Relaxed structures from a DFT study of Si on Al's site at the intrinsic stacking fault on (111) in AlP (F-43m)

They can include metastable forms, forms that only their symmetry keeps from distorting, and reference structures, such as a clean host or a free molecule. Many lattices were held, and may come from another functional. Learned potentials proposed many of the starting structures, and made any amorphous part.

A periodic cell with the fault and a point defect at one site (95 Al, 96 P and 1 Si atoms, charge +1), relaxed in r2SCAN:
192
Lattice="11.6084 -6.7021 0 0 13.4042 0 0 0 25.2968" pbc="T T T"
P 5.805 -3.351 2.359
P 9.672 -3.35 2.355
P 0 0 2.356
P 3.87 0 2.356
P 7.739 0 2.359
P 1.935 3.351 2.356
P 5.806 3.352 2.355
P 9.673 3.351 2.359
P 0 6.703 2.359
P 3.869 6.703 2.359
P 7.739 6.702 2.359
P 1.935 10.052 2.356
Al 7.74 -4.469 3.144
Al 11.607 -4.467 3.138
Al 5.804 -1.117 3.142
Al 9.675 -1.117 3.144
Al 3.871 2.235 3.138
Al 7.738 2.233 3.144
Al 1.935 5.585 3.142
Al 5.803 5.585 3.144
Al 9.674 5.585 3.143
Al 0 8.937 3.144
Al 3.87 8.937 3.144
Al 1.935 12.286 3.138
P 7.741 -4.47 5.521
P 11.606 -4.466 5.514
P 5.805 -1.117 5.518
P 9.676 -1.118 5.521
P 3.872 2.236 5.514
P 7.737 2.232 5.521
P 1.935 5.586 5.518
P 5.802 5.585 5.521
P 9.673 5.585 5.518
P 0 8.939 5.521
P 3.87 8.939 5.521
P 1.935 12.285 5.514
Al 9.677 -5.588 6.303
Al 3.871 -2.231 6.303
Al 7.74 -2.235 6.3
Al 1.935 1.117 6.278
Al 5.802 1.115 6.303
Al 9.674 1.117 6.303
Al 0.004 4.468 6.302
Al 3.866 4.467 6.302
Al 7.738 4.468 6.3
Al 1.935 7.821 6.3
Al 5.805 7.819 6.303
Al -0.001 11.174 6.303
P 9.679 -5.587 8.684
P 3.869 -2.228 8.685
P 7.739 -2.234 8.675
P 1.935 1.117 8.656
P 5.799 1.115 8.685
P 9.674 1.117 8.68
P 0.004 4.464 8.684
P 3.865 4.465 8.684
P 7.74 4.469 8.675
P 1.935 7.819 8.675
P 5.805 7.819 8.68
P 0.001 11.176 8.685
Al 5.805 -3.349 9.467
Al 9.671 -3.35 9.463
Al 0.015 0.009 9.453
Al 3.854 0.009 9.453
Al 7.738 -0.001 9.467
Al 1.935 3.334 9.453
Al 5.807 3.353 9.463
Al 9.673 3.353 9.467
Al 0.002 6.702 9.467
Al 3.868 6.702 9.467
Al 7.74 6.701 9.467
Al 1.935 10.05 9.463
P 5.788 -3.335 11.847
P 9.662 -3.345 11.843
P 7.717 0.005 11.847
P 5.816 3.358 11.842
P 9.69 3.367 11.847
P 0.006 6.68 11.847
P 3.864 6.681 11.847
P 7.761 6.708 11.847
P 1.935 10.04 11.843
P 0.07 0.04 11.875
P 3.799 0.041 11.875
P 1.935 3.27 11.874
Si 1.934 1.117 12.641
Al 9.674 1.117 12.641
Al 5.804 7.819 12.641
Al 9.676 -5.558 12.661
Al 11.586 -2.25 12.661
Al 7.728 -2.228 12.651
Al 5.802 1.145 12.661
Al 3.893 4.452 12.661
Al 7.75 4.474 12.651
Al 1.935 7.806 12.651
Al 0.025 11.158 12.661
Al 3.844 11.159 12.661
P 1.935 1.117 14.933
P 9.669 -5.579 15.024
P 7.737 -2.233 15.022
P 11.601 -2.233 15.024
P 5.809 1.123 15.024
P 9.674 1.117 15.014
P 3.877 4.469 15.024
P 7.741 4.469 15.022
P 1.935 7.817 15.022
P 5.804 7.819 15.014
P 0.003 11.162 15.024
P 3.867 11.162 15.024
Al 9.667 -3.347 15.824
Al 3.887 -0.01 15.79
Al 7.745 -0.002 15.815
Al 11.607 0.006 15.815
Al 9.669 3.346 15.815
Al 1.935 3.371 15.79
Al 5.811 3.355 15.824
Al 3.872 6.708 15.815
Al 7.733 6.7 15.815
Al 11.591 6.692 15.79
Al 1.935 10.045 15.824
Al 5.809 10.048 15.815
P 9.67 -3.349 18.184
P 0.012 0.007 18.154
P 3.857 0.007 18.154
P 7.738 0.003 18.177
P 11.607 -0.003 18.177
P 1.935 3.337 18.154
P 5.807 3.353 18.184
P 9.677 3.351 18.177
P 3.871 6.699 18.177
P 7.74 6.705 18.177
P 1.935 10.049 18.184
P 5.801 10.053 18.177
Al 7.736 -4.467 18.974
Al 11.607 -4.467 18.965
Al 5.799 -1.114 18.958
Al 9.671 -1.115 18.974
Al 3.871 2.235 18.965
Al 7.742 2.235 18.974
Al 1.935 5.578 18.958
Al 5.807 5.587 18.974
Al 9.679 5.588 18.958
Al -0.001 8.932 18.974
Al 3.87 8.932 18.974
Al 1.935 12.285 18.965
P 7.738 -4.467 21.338
P 1.935 -1.116 21.331
P 5.799 -1.114 21.326
P 9.672 -1.116 21.338
P 0.001 2.233 21.33
P 3.868 2.233 21.33
P 7.74 2.235 21.338
P 1.935 5.579 21.326
P 5.806 5.586 21.338
P 9.679 5.588 21.326
P 0 8.934 21.338
P 3.869 8.934 21.338
Al 9.674 -5.585 22.124
Al 3.869 -2.234 22.124
Al 7.734 -2.232 22.123
Al 1.934 1.117 22.124
Al 5.803 1.118 22.123
Al 9.674 1.117 22.13
Al -0.001 4.467 22.123
Al 3.87 4.467 22.123
Al 7.743 4.47 22.123
Al 1.935 7.814 22.123
Al 5.804 7.819 22.13
Al 0.001 11.17 22.124
P 9.674 -5.585 24.493
P 3.869 -2.234 24.493
P 7.736 -2.233 24.492
P 1.935 1.117 24.492
P 5.804 1.117 24.492
P 9.673 1.117 24.498
P 0 4.468 24.493
P 3.869 4.468 24.492
P 7.742 4.469 24.492
P 1.935 7.816 24.492
P 5.804 7.819 24.498
P 0 11.17 24.493
Al 5.804 -3.351 25.283
Al 9.672 -3.35 25.279
Al 0 0 25.281
Al 3.869 0 25.281
Al 7.738 0 25.283
Al 1.935 3.351 25.28
Al 5.806 3.352 25.279
Al 9.674 3.351 25.283
Al 0 6.701 25.283
Al 3.869 6.701 25.283
Al 7.74 6.702 25.283
Al 1.935 10.051 25.28

A periodic cell with the fault and a point defect at one site (95 Al, 96 P and 1 Si atoms, charge +1), relaxed in r2SCAN:
192
Lattice="11.6084 -6.7021 0 0 13.4042 0 0 0 25.2968" pbc="T T T"
P 5.811 -3.355 2.363
P 9.674 -3.349 2.359
P 0 0 2.356
P 3.872 -0.001 2.359
P 7.739 0 2.355
P 5.798 3.347 2.364
P 9.673 3.349 2.359
P 1.936 3.353 2.359
P 0.001 6.71 2.363
P 3.87 6.702 2.355
P 7.737 6.701 2.359
P 1.937 10.052 2.359
Al 1.936 -1.118 3.132
Al 5.808 -1.119 3.14
Al 9.674 -1.113 3.14
Al 0 2.235 3.132
Al 7.736 2.232 3.14
Al 1.935 5.589 3.14
Al 5.802 5.583 3.14
Al 9.673 5.584 3.132
Al 3.874 8.934 3.14
Al 7.747 -4.473 3.151
Al 3.862 2.23 3.151
Al 0.001 8.945 3.151
P 7.753 -4.476 5.537
P 1.942 -1.122 5.513
P 5.81 -1.121 5.516
P 9.674 -1.11 5.516
P 0 2.242 5.512
P 3.856 2.226 5.538
P 7.733 2.231 5.516
P 1.935 5.592 5.516
P 5.798 5.581 5.516
P 9.667 5.581 5.513
P 3.876 8.933 5.516
P 0.001 8.952 5.537
Al 9.696 -5.598 6.289
Al 3.88 -2.24 6.296
Al 7.747 -2.234 6.303
Al 1.912 1.104 6.29
Al 5.801 1.111 6.303
Al 9.67 1.124 6.303
Al 0 4.48 6.296
Al 3.862 4.468 6.303
Al 7.729 4.462 6.296
Al 1.939 7.825 6.303
Al 5.809 7.813 6.303
Al 0 11.196 6.29
P 9.742 -5.624 8.703
P 3.881 -2.241 8.668
P 7.755 -2.247 8.676
P 1.866 1.077 8.704
P 5.784 1.11 8.676
P 9.678 1.138 8.676
P 0 4.481 8.668
P 3.853 4.454 8.676
P 7.728 4.461 8.668
P 1.931 7.839 8.676
P 5.824 7.812 8.676
P 0.001 11.249 8.704
Al 5.816 -3.358 9.477
Al 9.698 -3.339 9.49
Si -0.001 0 9.471
Al 3.868 -0.028 9.49
Al 7.739 0 9.475
Al 5.793 3.344 9.477
Al 1.91 3.363 9.49
Al 9.651 3.367 9.49
Al 0 6.716 9.477
Al 3.87 6.702 9.475
Al 7.741 6.674 9.49
Al 1.958 10.068 9.49
P 5.806 -3.352 11.848
P 0 0 11.764
P 7.739 0 11.847
P 5.803 3.35 11.848
P 0 6.703 11.848
P 3.87 6.702 11.847
P 9.676 -3.344 11.853
P 3.875 -0.006 11.853
P 9.666 3.349 11.853
P 1.933 3.358 11.853
P 7.734 6.697 11.853
P 1.943 10.051 11.853
Al 9.656 -5.575 12.625
Al 1.953 1.127 12.626
Al 0 11.149 12.626
Al 3.876 -2.238 12.657
Al 7.733 -2.23 12.651
Al 5.81 1.12 12.651
Al 9.674 1.11 12.651
Al 0 4.475 12.657
Al 3.875 4.471 12.651
Al 7.733 4.464 12.657
Al 1.935 7.812 12.651
Al 5.798 7.822 12.651
P 9.684 -5.591 14.997
P 3.872 -2.236 15.023
P 7.74 -2.235 15.02
P 1.926 1.111 14.997
P 5.804 1.116 15.02
P 9.674 1.118 15.02
P 0 4.471 15.023
P 3.869 4.467 15.02
P 7.737 4.467 15.023
P 1.935 7.82 15.02
P 5.806 7.818 15.02
P 0 11.181 14.997
Al 5.807 -3.353 15.815
Al 9.676 -3.354 15.804
Al 0 0 15.812
Al 3.867 0 15.805
Al 7.739 0 15.813
Al 1.934 3.348 15.805
Al 5.802 3.349 15.815
Al 9.676 3.354 15.805
Al 0 6.705 15.815
Al 3.87 6.702 15.814
Al 7.743 6.702 15.804
Al 1.934 10.056 15.805
P 5.804 -3.351 18.179
P 9.674 -3.355 18.171
P 0 0 18.175
P 3.867 0.002 18.171
P 7.739 0 18.178
P 1.935 3.347 18.171
P 5.805 3.351 18.179
P 9.677 3.353 18.171
P 0 6.701 18.179
P 3.87 6.702 18.178
P 7.743 6.704 18.171
P 1.932 10.055 18.171
Al 7.739 -4.468 18.967
Al 1.936 -1.117 18.966
Al 5.803 -1.116 18.965
Al 9.674 -1.12 18.965
Al 0.001 2.234 18.966
Al 3.87 2.234 18.967
Al 7.742 2.235 18.965
Al 1.936 5.582 18.965
Al 5.807 5.587 18.965
Al 9.674 5.585 18.966
Al 0.001 8.936 18.967
Al 3.867 8.937 18.965
P 7.74 -4.468 21.335
P 1.936 -1.117 21.335
P 5.803 -1.116 21.334
P 9.674 -1.119 21.334
P 0 2.234 21.335
P 3.87 2.234 21.335
P 7.741 2.235 21.334
P 1.935 5.583 21.334
P 5.806 5.586 21.334
P 9.674 5.585 21.335
P 0 8.936 21.335
P 3.868 8.937 21.334
Al 9.674 -5.585 22.123
Al 3.87 -2.234 22.125
Al 7.738 -2.234 22.121
Al 1.935 1.117 22.123
Al 5.805 1.118 22.122
Al 9.675 1.116 22.122
Al 0 4.468 22.125
Al 3.871 4.468 22.122
Al 7.739 4.468 22.125
Al 1.935 7.818 22.122
Al 5.804 7.82 22.121
Al 0 11.17 22.123
P 9.674 -5.585 24.495
P 3.872 -2.235 24.498
P 7.739 -2.234 24.493
P 1.936 1.117 24.495
P 5.805 1.117 24.494
P 9.674 1.117 24.494
P 0 4.47 24.498
P 3.87 4.468 24.493
P 7.738 4.467 24.498
P 1.935 7.819 24.494
P 5.805 7.819 24.493
P 0.001 11.17 24.495
Al 5.808 -3.353 25.283
Al 9.673 -3.351 25.28
Al 0 0 25.277
Al 3.871 0 25.28
Al 7.739 0 25.278
Al 5.802 3.349 25.283
Al 1.936 3.351 25.28
Al 9.674 3.35 25.28
Al 0.001 6.705 25.283
Al 3.87 6.702 25.278
Al 7.739 6.702 25.28
Al 1.935 10.052 25.28

A periodic cell with the fault and a point defect at one site (95 Al, 96 P and 1 Si atoms, charge +1), relaxed in r2SCAN:
192
Lattice="11.6084 -6.7021 0 0 13.4042 0 0 0 25.2968" pbc="T T T"
P 5.802 -3.35 2.355
P 9.674 -3.352 2.356
P 0.001 -0.001 2.356
P 3.87 -0.001 2.355
P 7.739 -0.001 2.36
P 1.935 3.35 2.355
P 5.807 3.352 2.355
P 9.674 3.35 2.355
P 0 6.698 2.355
P 3.87 6.701 2.36
P 7.74 6.702 2.355
P 1.935 10.052 2.355
Al 7.738 -4.468 3.142
Al 1.936 -1.118 3.144
Al 5.804 -1.118 3.146
Al 9.675 -1.119 3.146
Al 0.001 2.233 3.144
Al 3.872 2.234 3.142
Al 7.74 2.234 3.146
Al 1.935 5.584 3.146
Al 5.806 5.585 3.146
Al 9.674 5.584 3.144
Al 0.001 8.934 3.142
Al 3.869 8.936 3.146
P 7.74 -4.469 5.515
P 1.937 -1.119 5.516
P 5.806 -1.119 5.519
P 9.676 -1.118 5.519
P 0.002 2.233 5.516
P 3.873 2.234 5.515
P 7.741 2.233 5.519
P 1.936 5.584 5.519
P 5.807 5.583 5.519
P 9.675 5.584 5.516
P 0.002 8.933 5.515
P 3.872 8.935 5.519
Al 9.675 -5.586 6.298
Al 3.871 -2.235 6.305
Al 7.742 -2.235 6.303
Al 1.938 1.116 6.298
Al 5.806 1.115 6.303
Al 9.676 1.116 6.303
Al 0.002 4.466 6.305
Al 3.871 4.467 6.303
Al 7.741 4.467 6.304
Al 1.937 7.818 6.303
Al 5.807 7.817 6.303
Al 0.002 11.167 6.297
P 9.674 -5.585 8.673
P 3.871 -2.235 8.681
P 7.743 -2.236 8.679
P 1.94 1.117 8.673
P 5.806 1.115 8.679
P 9.676 1.117 8.679
P 0.003 4.465 8.681
P 3.87 4.466 8.679
P 7.743 4.468 8.681
P 1.938 7.82 8.679
P 5.808 7.817 8.679
P 0.003 11.167 8.673
Al 0.003 -0.001 9.444
Al 5.808 -3.353 9.465
Al 9.677 -3.355 9.469
Al 3.87 0 9.469
Al 7.742 -0.001 9.468
Al 1.937 3.348 9.469
Al 5.806 3.35 9.465
Al 9.678 3.351 9.469
Al 0.003 6.702 9.465
Al 3.872 6.701 9.467
Al 7.744 6.702 9.469
Al 1.936 10.053 9.469
P 5.807 -3.352 11.847
P 0.002 -0.001 11.829
P 5.806 3.35 11.847
P 0.002 6.702 11.847
P 9.677 -3.358 11.858
P 3.866 0.001 11.858
P 7.741 -0.001 11.851
P 1.936 3.345 11.858
P 9.68 3.355 11.858
P 3.872 6.702 11.851
P 7.747 6.703 11.858
P 1.932 10.057 11.858
Al 9.691 -5.595 12.625
Al 3.874 -2.236 12.635
Al 7.74 -2.236 12.637
Al 1.921 1.108 12.625
Al 5.805 1.118 12.637
Al 9.677 1.117 12.637
Al 0.002 4.47 12.635
Al 3.872 4.466 12.637
Al 7.738 4.466 12.635
Al 1.935 7.819 12.636
Al 5.807 7.82 12.637
Al 0.002 11.187 12.625
P 9.745 -5.626 15.047
P 3.88 -2.24 15.016
P 7.755 -2.249 15.017
P 1.865 1.077 15.046
P 5.784 1.112 15.017
P 9.679 1.138 15.017
P 0 4.481 15.015
P 3.854 4.453 15.017
P 7.729 4.462 15.015
P 1.93 7.84 15.017
P 5.825 7.814 15.017
P 0 11.252 15.046
Al 5.816 -3.357 15.814
Al 9.697 -3.34 15.825
Si 0 0.001 15.811
Al 3.868 -0.025 15.826
Al 7.739 0 15.805
Al 5.793 3.345 15.814
Al 1.912 3.362 15.826
Al 9.653 3.366 15.825
Al 0 6.716 15.814
Al 3.87 6.703 15.805
Al 7.742 6.677 15.825
Al 1.956 10.068 15.825
P 11.607 -6.701 18.093
P 5.803 -3.35 18.178
P 9.666 -3.348 18.182
P 3.873 0.005 18.182
P 7.738 0.001 18.171
P 11.607 0.001 18.178
P 9.673 3.345 18.181
P 1.939 3.355 18.182
P 5.803 3.352 18.178
P 3.868 6.703 18.171
P 7.733 6.707 18.181
P 1.933 10.048 18.182
Al 7.732 -4.464 18.98
Al 1.952 -1.127 18.951
Al 5.81 -1.119 18.974
Al 9.671 -1.109 18.974
Al 3.874 2.238 18.98
Al 7.732 2.23 18.973
Al 11.607 2.229 18.979
Al -0.001 2.256 18.952
Al 1.935 5.593 18.974
Al 5.796 5.584 18.974
Al 9.654 5.575 18.951
Al 3.874 8.932 18.974
P 7.735 -4.466 21.341
P 11.607 -4.481 21.315
P 1.921 -1.109 21.315
P 5.801 -1.114 21.336
P 9.67 -1.118 21.336
P 3.87 2.236 21.341
P 7.74 2.235 21.336
P 11.607 2.233 21.34
P 1.934 5.584 21.336
P 5.803 5.588 21.336
P 9.684 5.593 21.315
P 3.865 8.937 21.336
Al 9.67 -5.583 22.126
Al 3.862 -2.23 22.118
Al 7.735 -2.232 22.132
Al 11.607 -2.24 22.118
Al 1.935 1.119 22.125
Al 5.805 1.119 22.132
Al 9.672 1.115 22.132
Al 3.87 4.47 22.132
Al 7.743 4.472 22.117
Al 11.607 4.467 22.125
Al 1.933 7.817 22.132
Al 5.8 7.821 22.132
P 9.674 -5.586 24.491
P 3.864 -2.231 24.485
P 7.737 -2.233 24.496
P 1.933 1.116 24.491
P 5.804 1.118 24.496
P 9.673 1.116 24.496
P -0.001 4.462 24.485
P 3.87 4.469 24.496
P 7.743 4.471 24.485
P 1.934 7.818 24.496
P 5.802 7.82 24.496
P -0.001 11.172 24.49
Al 9.672 -3.352 25.283
Al 5.799 -3.349 25.282
Al -0.001 0 25.284
Al 3.868 0.001 25.283
Al 7.738 0 25.288
Al 1.934 3.35 25.283
Al 5.808 3.354 25.282
Al 9.673 3.351 25.283
Al -0.001 6.697 25.282
Al 3.869 6.702 25.288
Al 7.738 6.703 25.283
Al 1.933 10.053 25.283

A periodic cell with the fault and a point defect at one site (95 Al, 96 P and 1 Si atoms, charge +1), relaxed in r2SCAN:
192
Lattice="11.6084 -6.7021 0 0 13.4042 0 0 0 25.2968" pbc="T T T"
P 5.811 -3.354 2.357
P 9.688 -3.359 2.379
P 3.876 -0.004 2.354
P 7.745 -0.004 2.357
P 5.79 3.343 2.379
P 9.667 3.348 2.357
P 1.935 3.36 2.353
P 0.001 6.71 2.357
P 3.869 6.709 2.357
P 7.733 6.698 2.357
P 11.601 6.698 2.353
P 1.935 10.07 2.379
Al 1.935 -1.09 3.132
Al 5.814 -1.123 3.137
Al 9.681 -1.117 3.144
Al 0.023 2.221 3.132
Al 3.846 2.221 3.132
Al 7.735 2.228 3.144
Al 11.605 2.241 3.144
Al 1.935 5.597 3.137
Al 5.797 5.585 3.144
Al 9.664 5.58 3.137
Al 3.873 8.943 3.144
Al 7.743 8.93 3.144
P 7.758 -4.475 5.516
P 5.815 -1.123 5.511
P 9.689 -1.13 5.517
P 1.935 -1.038 5.547
P 0.068 2.195 5.546
P 3.801 2.195 5.546
P 7.72 2.227 5.517
P 1.935 5.598 5.511
P 5.789 5.572 5.517
P 9.663 5.579 5.511
P 0.004 8.957 5.517
P 3.866 8.956 5.517
Al 3.892 -2.22 6.324
Al 7.751 -2.241 6.312
Si 1.935 1.117 6.312
Al 5.803 1.091 6.324
Al 9.674 1.118 6.31
Al 0.023 4.48 6.324
Al 3.846 4.48 6.324
Al 7.727 4.461 6.312
Al 11.587 4.483 6.324
Al 1.935 7.833 6.312
Al 5.805 7.819 6.31
Al 9.676 7.793 6.324
P 1.936 1.118 8.595
P 9.669 -5.582 8.68
P 7.739 -2.233 8.675
P 11.604 -2.23 8.68
P 5.81 1.12 8.68
P 9.674 1.118 8.675
P 3.875 4.472 8.68
P 7.74 4.469 8.676
P 1.935 7.82 8.675
P 5.805 7.819 8.675
P 0 11.165 8.68
P 3.87 11.164 8.68
Al 5.811 -3.355 9.48
Al 9.669 -3.347 9.481
Al 3.889 -0.011 9.458
Al 7.746 -0.003 9.48
Al 9.668 3.348 9.48
Al 1.935 3.373 9.458
Al 5.81 3.355 9.482
Al 0 6.71 9.48
Al 3.87 6.71 9.48
Al 7.733 6.699 9.48
Al 11.59 6.692 9.458
Al 1.935 10.047 9.481
P 5.804 -3.35 11.849
P 9.673 -3.35 11.848
P 0.01 0.006 11.828
P 3.86 0.006 11.829
P 7.739 0.001 11.849
P 1.935 3.34 11.828
P 5.806 3.352 11.849
P 9.674 3.352 11.849
P 0 6.702 11.849
P 3.87 6.702 11.849
P 7.74 6.703 11.849
P 1.935 10.052 11.848
Al 9.677 -5.585 12.639
Al 3.868 -2.231 12.639
Al 7.738 -2.233 12.648
Al 1.935 1.118 12.65
Al 5.802 1.117 12.639
Al 9.674 1.118 12.649
Al 0.002 4.466 12.639
Al 3.868 4.466 12.639
Al 7.741 4.469 12.648
Al 1.935 7.818 12.648
Al 5.804 7.819 12.649
Al 0.002 11.173 12.639
P 9.676 -5.586 15.012
P 3.87 -2.23 15.012
P 7.74 -2.234 15.019
P 1.935 1.118 15.019
P 5.802 1.116 15.013
P 9.674 1.118 15.02
P 0.003 4.467 15.012
P 3.867 4.468 15.012
P 7.738 4.468 15.019
P 1.935 7.821 15.019
P 5.804 7.82 15.02
P 0 11.174 15.012
Al 9.676 -3.352 15.803
Al 5.804 -3.349 15.807
Al 0 0 15.809
Al 3.87 0 15.809
Al 7.738 0.001 15.807
Al 1.935 3.353 15.809
Al 5.802 3.35 15.803
Al 9.675 3.353 15.807
Al 0.001 6.702 15.807
Al 3.869 6.702 15.807
Al 7.741 6.703 15.807
Al 1.935 10.057 15.804
P 9.674 -3.351 18.172
P 5.803 -3.35 18.176
P 0 0 18.177
P 3.87 0 18.177
P 7.738 0.001 18.176
P 1.935 3.352 18.177
P 5.803 3.351 18.172
P 9.674 3.352 18.175
P 0 6.702 18.175
P 3.869 6.702 18.175
P 7.74 6.703 18.175
P 1.935 10.054 18.172
Al 7.739 -4.467 18.962
Al 1.935 -1.117 18.964
Al 5.805 -1.117 18.967
Al 9.673 -1.117 18.962
Al -0.001 2.235 18.964
Al 3.87 2.235 18.964
Al 7.739 2.235 18.962
Al 1.935 5.586 18.967
Al 5.805 5.585 18.962
Al 9.673 5.585 18.967
Al 0.001 8.937 18.962
Al 3.869 8.937 18.962
P 7.739 -4.468 21.334
P 1.935 -1.118 21.336
P 5.806 -1.118 21.34
P 9.673 -1.117 21.334
P -0.001 2.235 21.336
P 3.87 2.235 21.336
P 7.739 2.235 21.334
P 1.935 5.587 21.34
P 5.804 5.585 21.334
P 9.672 5.584 21.34
P 0 8.937 21.334
P 3.869 8.937 21.334
Al 9.673 -5.584 22.121
Al 3.87 -2.235 22.121
Al 7.742 -2.236 22.124
Al 1.934 1.117 22.118
Al 5.805 1.118 22.121
Al 9.674 1.117 22.118
Al -0.001 4.469 22.121
Al 3.87 4.469 22.121
Al 7.736 4.467 22.125
Al 1.935 7.823 22.124
Al 5.804 7.82 22.118
Al 0 11.17 22.121
P 3.871 -2.235 24.497
P 7.746 -2.238 24.502
P 1.935 1.117 24.493
P 5.806 1.116 24.497
P 9.674 1.117 24.492
P -0.001 4.47 24.497
P 3.87 4.47 24.497
P 7.732 4.464 24.502
P 11.607 4.467 24.497
P 1.935 7.828 24.502
P 5.804 7.819 24.492
P 9.671 7.819 24.497
Al 11.607 -6.702 25.27
Al 5.808 -3.353 25.278
Al 9.681 -3.355 25.289
Al 3.871 0 25.27
Al 7.742 -0.002 25.278
Al 5.796 3.347 25.29
Al 9.67 3.35 25.278
Al 1.935 3.353 25.27
Al 0 6.707 25.278
Al 3.869 6.706 25.278
Al 7.736 6.7 25.278
Al 1.935 10.062 25.29

A periodic cell with the fault and a point defect at one site (95 Al, 96 P and 1 Si atoms, charge +1), relaxed in r2SCAN:
192
Lattice="11.6084 -6.7021 0 0 13.4042 0 0 0 25.2968" pbc="T T T"
Al 9.667 -3.348 0
Al 5.81 3.354 0
Al 1.934 10.046 0
P 0.012 0.007 2.338
P 3.857 0.007 2.338
P 1.934 3.337 2.337
P 5.801 -3.351 2.359
P 9.671 -3.35 2.361
P 7.737 0.002 2.359
P 11.607 -0.002 2.359
P 5.806 3.353 2.361
P 9.675 3.352 2.359
P 3.87 6.7 2.359
P 7.74 6.704 2.359
P 1.934 10.051 2.361
Al 11.606 -4.467 3.147
Al 5.798 -1.114 3.141
Al 3.871 2.236 3.148
Al 1.934 5.579 3.14
Al 9.679 5.589 3.141
Al 1.934 12.285 3.148
Al 7.736 -4.467 3.154
Al 9.671 -1.115 3.154
Al 7.741 2.236 3.154
Al 5.806 5.587 3.154
Al -0.001 8.934 3.154
Al 3.869 8.934 3.154
P 7.738 -4.467 5.519
P 1.935 -1.115 5.513
P 5.799 -1.113 5.509
P 9.673 -1.116 5.518
P 0.001 2.234 5.513
P 3.869 2.234 5.513
P 7.74 2.236 5.519
P 1.935 5.58 5.508
P 5.806 5.587 5.518
P 9.679 5.589 5.509
P 0 8.936 5.519
P 3.869 8.936 5.519
Al 9.674 -5.584 6.306
Al 3.869 -2.233 6.306
Al 7.735 -2.231 6.304
Al 1.935 1.118 6.307
Al 5.804 1.119 6.306
Al 9.674 1.118 6.31
Al 0 4.468 6.305
Al 3.87 4.468 6.306
Al 7.743 4.471 6.304
Al 1.935 7.815 6.304
Al 5.805 7.82 6.31
Al 0.001 11.171 6.306
P 9.675 -5.584 8.674
P 3.87 -2.233 8.674
P 7.738 -2.232 8.673
P 1.936 1.118 8.675
P 5.805 1.118 8.674
P 9.675 1.118 8.678
P 0.001 4.469 8.674
P 3.87 4.469 8.674
P 7.742 4.47 8.673
P 1.936 7.818 8.673
P 5.805 7.82 8.678
P 0.001 11.171 8.674
Al 5.805 -3.349 9.47
Al 9.674 -3.35 9.466
Al 0.001 0.001 9.469
Al 3.871 0.001 9.469
Al 7.739 0.001 9.47
Al 1.936 3.352 9.469
Al 5.806 3.353 9.467
Al 9.675 3.353 9.47
Al 0.002 6.703 9.47
Al 3.87 6.703 9.47
Al 7.741 6.703 9.47
Al 1.936 10.053 9.467
P 9.676 -3.351 11.845
P 5.807 -3.35 11.849
P 0.001 0 11.848
P 3.872 0 11.848
P 7.74 -0.001 11.849
P 1.936 3.352 11.848
P 5.805 3.351 11.846
P 9.674 3.352 11.849
P 0.003 6.703 11.849
P 3.869 6.703 11.849
P 7.741 6.701 11.849
P 1.936 10.054 11.846
Al 9.675 -5.584 12.637
Al 3.871 -2.234 12.637
Al 7.743 -2.235 12.641
Al 1.936 1.117 12.634
Al 5.806 1.118 12.637
Al 9.675 1.117 12.635
Al 0.001 4.469 12.637
Al 3.872 4.469 12.637
Al 7.738 4.467 12.641
Al 1.936 7.823 12.641
Al 5.806 7.82 12.635
Al 0.002 11.17 12.637
P 9.673 -5.586 15.019
P 3.872 -2.236 15.019
P 7.748 -2.238 15.024
P 1.936 1.117 15.016
P 5.808 1.116 15.019
P 9.675 1.117 15.016
P 0.001 4.47 15.019
P 3.871 4.47 15.019
P 7.733 4.464 15.024
P 1.936 7.827 15.024
P 5.806 7.819 15.016
P 0 11.168 15.019
Al 5.809 -3.353 15.799
Al 9.683 -3.356 15.811
Al 0 -0.001 15.79
Al 3.872 -0.001 15.79
Al 7.743 -0.003 15.799
Al 5.798 3.346 15.811
Al 9.671 3.349 15.799
Al 1.936 3.352 15.79
Al 0.002 6.706 15.799
Al 3.87 6.706 15.799
Al 7.737 6.699 15.799
Al 1.936 10.062 15.811
P 5.811 -3.355 18.175
P 9.688 -3.36 18.197
P 3.877 -0.004 18.17
P 7.745 -0.005 18.175
P 5.791 3.342 18.196
P 9.668 3.347 18.175
P 1.935 3.358 18.17
P 0.001 6.708 18.175
P 3.87 6.708 18.175
P 7.734 6.697 18.175
P 11.602 6.698 18.17
P 1.935 10.068 18.197
Al 1.935 -1.092 18.948
Al 0.024 2.22 18.949
Al 3.848 2.22 18.949
Al 5.814 -1.123 18.956
Al 9.682 -1.118 18.962
Al 7.736 2.227 18.962
Al 11.605 2.239 18.962
Al 1.936 5.595 18.956
Al 5.798 5.584 18.962
Al 9.665 5.579 18.956
Al 3.874 8.942 18.962
Al 7.743 8.929 18.962
P 7.758 -4.476 21.335
P 5.814 -1.124 21.33
P 9.689 -1.131 21.335
P 7.72 2.226 21.335
P 1.935 5.596 21.33
P 5.788 5.571 21.335
P 9.663 5.578 21.33
P 0.004 8.956 21.335
P 3.866 8.955 21.335
P 1.935 -1.039 21.363
P 0.068 2.194 21.365
P 3.801 2.193 21.364
Al 3.891 -2.221 22.144
Al 7.75 -2.242 22.131
Si 1.935 1.116 22.128
Al 5.803 1.091 22.144
Al 9.674 1.116 22.127
Al 0.023 4.479 22.144
Al 3.846 4.478 22.144
Al 7.727 4.46 22.131
Al 11.587 4.482 22.144
Al 1.935 7.832 22.13
Al 5.804 7.818 22.127
Al 9.675 7.792 22.144
P 1.934 1.116 24.413
P 9.667 -5.582 24.5
P 7.738 -2.234 24.495
P 11.602 -2.231 24.5
P 5.809 1.12 24.5
P 9.673 1.117 24.493
P 3.875 4.471 24.5
P 7.739 4.468 24.496
P 1.934 7.818 24.495
P 5.803 7.819 24.493
P 0 11.163 24.5
P 3.869 11.163 24.5
Al 3.888 -0.011 25.27
Al 7.745 -0.003 25.293
Al 11.607 0.007 25.293
Al 9.667 3.346 25.293
Al 1.934 3.372 25.27
Al 3.87 6.709 25.293
Al 7.731 6.699 25.293
Al 11.589 6.691 25.27
Al 5.81 10.048 25.293
